Relaxed structures from a DFT study of cyclo[CH(O)CHCHCHCH] adsorbed on W(110)

They can include metastable forms and reference structures, such as a clean host or a free molecule. Learned potentials proposed many of the starting structures, and made any amorphous part.

A slab (C5H5OW64), relaxed in rev-vdW-DF2 with the first 32 atoms held:
75
Lattice="10.9878 0 0 -3.6626 10.3594 0 0 0 22.5" pbc="T T F"
W 0 0 6
W 2.747 0 6
W 5.494 0 6
W 8.241 0 6
W -0.916 2.59 6
W 1.831 2.59 6
W 4.578 2.59 6
W 7.325 2.59 6
W -1.831 5.18 6
W 0.916 5.18 6
W 3.663 5.18 6
W 6.41 5.18 6
W -2.747 7.769 6
W 0 7.769 6
W 2.747 7.769 6
W 5.494 7.769 6
W 0.916 1.295 8.243
W 3.663 1.295 8.243
W 6.41 1.295 8.243
W 9.156 1.295 8.243
W 0 3.885 8.243
W 2.747 3.885 8.243
W 5.494 3.885 8.243
W 8.241 3.885 8.243
W -0.916 6.475 8.243
W 1.831 6.475 8.243
W 4.578 6.475 8.243
W 7.325 6.475 8.243
W -1.831 9.064 8.243
W 0.916 9.064 8.243
W 3.663 9.064 8.243
W 6.41 9.064 8.243
W -0.929 10.335 10.45
W 5.484 0.005 10.489
W 8.226 0.012 10.494
W -0.908 2.589 10.481
W 1.84 2.587 10.491
W 4.592 2.597 10.521
W 7.325 2.616 10.472
W -1.82 5.183 10.492
W 0.927 5.17 10.488
W 3.677 5.167 10.515
W 6.414 5.187 10.486
W 0.008 7.759 10.486
W 2.747 7.769 10.485
W 5.489 7.773 10.491
W 8.237 7.763 10.492
W 7.321 10.358 10.482
W 0.898 1.291 12.65
W 9.174 1.304 12.644
W 8.265 3.891 12.627
W 1.854 6.483 12.649
W 4.601 6.523 12.64
W 7.329 6.463 12.65
W -1.855 9.051 12.62
W 3.589 1.217 12.665
W 0.039 3.878 12.657
W 2.738 3.919 12.731
W -0.896 6.475 12.656
W 0.93 9.061 12.669
W 3.696 9.068 12.655
W 6.417 9.07 12.664
W 6.448 1.327 12.78
W 5.527 3.875 12.779
O 4.084 3.904 14.348
C 4.749 0.414 14.563
C 3.732 1.477 14.823
C 5.953 2.438 14.813
C 6.122 0.964 14.851
H 0.898 9.738 14.934
C 4.491 2.747 15.159
H 6.717 3.027 15.331
H 2.87 1.222 15.445
H 6.775 0.466 15.571
H 4.365 3.066 16.209

A slab (C5H5OW64), relaxed in rev-vdW-DF2 with the first 32 atoms held:
75
Lattice="10.9878 0 0 -3.6626 10.3594 0 0 0 22.5" pbc="T T F"
W 0 0 6
W 2.747 0 6
W 5.494 0 6
W 8.241 0 6
W -0.916 2.59 6
W 1.831 2.59 6
W 4.578 2.59 6
W 7.325 2.59 6
W -1.831 5.18 6
W 0.916 5.18 6
W 3.663 5.18 6
W 6.41 5.18 6
W -2.747 7.769 6
W 0 7.769 6
W 2.747 7.769 6
W 5.494 7.769 6
W 0.916 1.295 8.243
W 3.663 1.295 8.243
W 6.41 1.295 8.243
W 9.156 1.295 8.243
W 0 3.885 8.243
W 2.747 3.885 8.243
W 5.494 3.885 8.243
W 8.241 3.885 8.243
W -0.916 6.475 8.243
W 1.831 6.475 8.243
W 4.578 6.475 8.243
W 7.325 6.475 8.243
W -1.831 9.064 8.243
W 0.916 9.064 8.243
W 3.663 9.064 8.243
W 6.41 9.064 8.243
W 2.737 0.016 10.524
W 5.47 0.018 10.507
W -0.905 2.574 10.492
W 1.876 2.595 10.475
W 4.599 2.6 10.468
W 7.338 2.58 10.491
W -1.826 5.171 10.479
W 0.913 5.185 10.477
W 3.664 5.19 10.493
W 6.413 5.173 10.489
W 8.224 7.749 10.46
W -0.022 7.789 10.503
W 2.737 7.777 10.488
W 5.474 7.761 10.475
W 7.323 10.33 10.482
W 4.578 10.356 10.489
W 6.415 1.304 12.649
W 0.001 3.918 12.641
W 2.768 3.905 12.613
W 5.501 3.881 12.638
W 7.333 6.432 12.622
W 4.573 6.487 12.65
W 9.166 1.294 12.695
W 0.89 1.367 12.68
W 8.262 3.858 12.661
W -0.931 6.471 12.651
W 1.826 6.482 12.652
W 0.927 9.04 12.657
W 6.413 9.03 12.664
W 3.659 9.071 12.65
W -1.857 9.009 12.797
W 3.68 1.292 12.894
C 10.769 0.532 14.543
C 7.612 9.456 14.602
O 3.343 1.057 14.754
C 0.927 1.409 14.871
C -1.912 9.507 14.92
H 9.781 0.765 14.996
H 7.02 8.712 15.161
C 2.116 0.575 15.341
H 0.725 2.345 15.4
H -1.537 8.708 15.569
H 2.274 0.648 16.435

A slab (C5H5OW64), relaxed in rev-vdW-DF2 with the first 32 atoms held:
75
Lattice="10.9878 0 0 -3.6626 10.3594 0 0 0 22.5" pbc="T T F"
W 0 0 6
W 2.747 0 6
W 5.494 0 6
W 8.241 0 6
W -0.916 2.59 6
W 1.831 2.59 6
W 4.578 2.59 6
W 7.325 2.59 6
W -1.831 5.18 6
W 0.916 5.18 6
W 3.663 5.18 6
W 6.41 5.18 6
W -2.747 7.769 6
W 0 7.769 6
W 2.747 7.769 6
W 5.494 7.769 6
W 0.916 1.295 8.243
W 3.663 1.295 8.243
W 6.41 1.295 8.243
W 9.156 1.295 8.243
W 0 3.885 8.243
W 2.747 3.885 8.243
W 5.494 3.885 8.243
W 8.241 3.885 8.243
W -0.916 6.475 8.243
W 1.831 6.475 8.243
W 4.578 6.475 8.243
W 7.325 6.475 8.243
W -1.831 9.064 8.243
W 0.916 9.064 8.243
W 3.663 9.064 8.243
W 6.41 9.064 8.243
W 2.732 0.008 10.498
W 5.488 0.004 10.48
W 8.236 0.003 10.486
W -0.903 2.579 10.498
W 1.819 2.572 10.499
W 4.556 2.608 10.511
W 7.323 2.595 10.48
W -1.825 5.176 10.48
W 0.94 5.165 10.511
W 3.664 5.183 10.489
W 6.423 5.177 10.484
W -2.743 7.766 10.486
W 0.005 7.769 10.48
W 2.74 7.781 10.483
W 5.488 7.762 10.493
W 7.31 10.338 10.455
W 6.414 1.314 12.645
W 9.144 1.29 12.635
W -0.899 6.485 12.645
W 4.6 6.506 12.617
W 6.399 9.05 12.629
W -1.832 9.051 12.635
W 3.717 1.317 12.676
W 0.003 3.943 12.676
W 5.542 3.919 12.651
W 8.264 3.885 12.656
W 1.848 6.532 12.651
W 7.348 6.476 12.658
W 0.908 9.086 12.656
W 3.657 9.087 12.658
W 0.866 1.224 12.775
W 2.773 3.922 12.869
O 1.009 1.426 14.69
C 3.194 2.543 14.719
C 1.334 3.859 14.72
C 3.657 3.918 14.942
C 2.476 4.753 14.943
H 3.911 1.723 14.963
H 0.323 4.262 14.964
C 1.754 2.479 15.242
H 4.654 4.213 15.283
H 2.423 5.792 15.284
H 1.695 2.396 16.348

A slab (C5H5OW64), relaxed in rev-vdW-DF2 with the first 32 atoms held:
75
Lattice="10.9878 0 0 -3.6626 10.3594 0 0 0 22.5" pbc="T T F"
W 0 0 6
W 2.747 0 6
W 5.494 0 6
W 8.241 0 6
W -0.916 2.59 6
W 1.831 2.59 6
W 4.578 2.59 6
W 7.325 2.59 6
W -1.831 5.18 6
W 0.916 5.18 6
W 3.663 5.18 6
W 6.41 5.18 6
W -2.747 7.769 6
W 0 7.769 6
W 2.747 7.769 6
W 5.494 7.769 6
W 0.916 1.295 8.243
W 3.663 1.295 8.243
W 6.41 1.295 8.243
W 9.156 1.295 8.243
W 0 3.885 8.243
W 2.747 3.885 8.243
W 5.494 3.885 8.243
W 8.241 3.885 8.243
W -0.916 6.475 8.243
W 1.831 6.475 8.243
W 4.578 6.475 8.243
W 7.325 6.475 8.243
W -1.831 9.064 8.243
W 0.916 9.064 8.243
W 3.663 9.064 8.243
W 6.41 9.064 8.243
W 2.748 -0.001 10.485
W 5.498 0 10.473
W 8.239 0.013 10.488
W 1.814 2.578 10.464
W 4.586 2.577 10.468
W 7.309 2.605 10.496
W 10.062 2.599 10.491
W -1.828 5.176 10.485
W 0.915 5.176 10.509
W 3.65 5.171 10.494
W 6.385 5.193 10.514
W -2.737 7.765 10.489
W 0.011 7.764 10.488
W 2.762 7.763 10.499
W 5.495 7.777 10.482
W 7.322 10.357 10.495
W 0.901 1.282 12.636
W 3.663 1.26 12.624
W 2.768 3.797 12.619
W 8.269 3.905 12.645
W 7.371 6.504 12.633
W 0.935 9.065 12.649
W 3.668 9.123 12.632
W 6.406 9.079 12.641
W 6.39 1.311 12.654
W 9.158 1.308 12.659
W -0.017 3.901 12.7
W -0.938 6.521 12.652
W 1.868 6.557 12.747
W -1.826 9.075 12.665
W 5.44 3.879 12.757
W 4.597 6.51 12.834
O 1.583 4.763 14.07
C 3.924 4.082 14.705
C 5.094 5.023 14.756
C 3.185 6.39 14.793
C 2.705 4.972 15.041
C 4.644 6.41 14.988
H 6.044 4.715 15.204
H 3.999 3.17 15.306
H 2.613 7.208 15.251
H 5.172 7.099 15.645
H 2.292 4.761 16.044

A slab (C5H5OW64), relaxed in rev-vdW-DF2 with the first 32 atoms held:
75
Lattice="10.9878 0 0 -3.6626 10.3594 0 0 0 22.5" pbc="T T F"
W 0 0 6
W 2.747 0 6
W 5.494 0 6
W 8.241 0 6
W -0.916 2.59 6
W 1.831 2.59 6
W 4.578 2.59 6
W 7.325 2.59 6
W -1.831 5.18 6
W 0.916 5.18 6
W 3.663 5.18 6
W 6.41 5.18 6
W -2.747 7.769 6
W 0 7.769 6
W 2.747 7.769 6
W 5.494 7.769 6
W 0.916 1.295 8.243
W 3.663 1.295 8.243
W 6.41 1.295 8.243
W 9.156 1.295 8.243
W 0 3.885 8.243
W 2.747 3.885 8.243
W 5.494 3.885 8.243
W 8.241 3.885 8.243
W -0.916 6.475 8.243
W 1.831 6.475 8.243
W 4.578 6.475 8.243
W 7.325 6.475 8.243
W -1.831 9.064 8.243
W 0.916 9.064 8.243
W 3.663 9.064 8.243
W 6.41 9.064 8.243
W 7.312 10.335 10.449
W 2.737 0.005 10.489
W 5.479 0.011 10.494
W -0.907 2.587 10.491
W 1.845 2.597 10.521
W 4.579 2.616 10.472
W 7.332 2.589 10.481
W -1.82 5.17 10.488
W 0.93 5.166 10.515
W 3.667 5.186 10.486
W 6.42 5.182 10.492
W -2.74 7.759 10.486
W 0 7.768 10.485
W 2.742 7.772 10.491
W 5.49 7.762 10.492
W 4.574 10.358 10.482
W 6.427 1.304 12.644
W 9.139 1.291 12.65
W 5.518 3.89 12.627
W -0.893 6.482 12.649
W 1.854 6.523 12.64
W 6.385 9.05 12.62
W 0.84 1.217 12.663
W -0.009 3.919 12.732
W 8.279 3.878 12.657
W 4.581 6.462 12.65
W 7.344 6.474 12.656
W -1.817 9.059 12.669
W 0.949 9.067 12.655
W 3.67 9.07 12.664
W 3.701 1.326 12.778
W 2.78 3.874 12.78
O 1.338 3.899 14.35
C 1.998 0.408 14.559
C 3.373 0.955 14.847
C 0.984 1.473 14.822
C 3.206 2.43 14.813
H -1.855 9.733 14.931
C 1.745 2.74 15.159
H 3.971 3.017 15.332
H 0.121 1.219 15.443
H 4.024 0.452 15.565
H 1.62 3.058 16.211
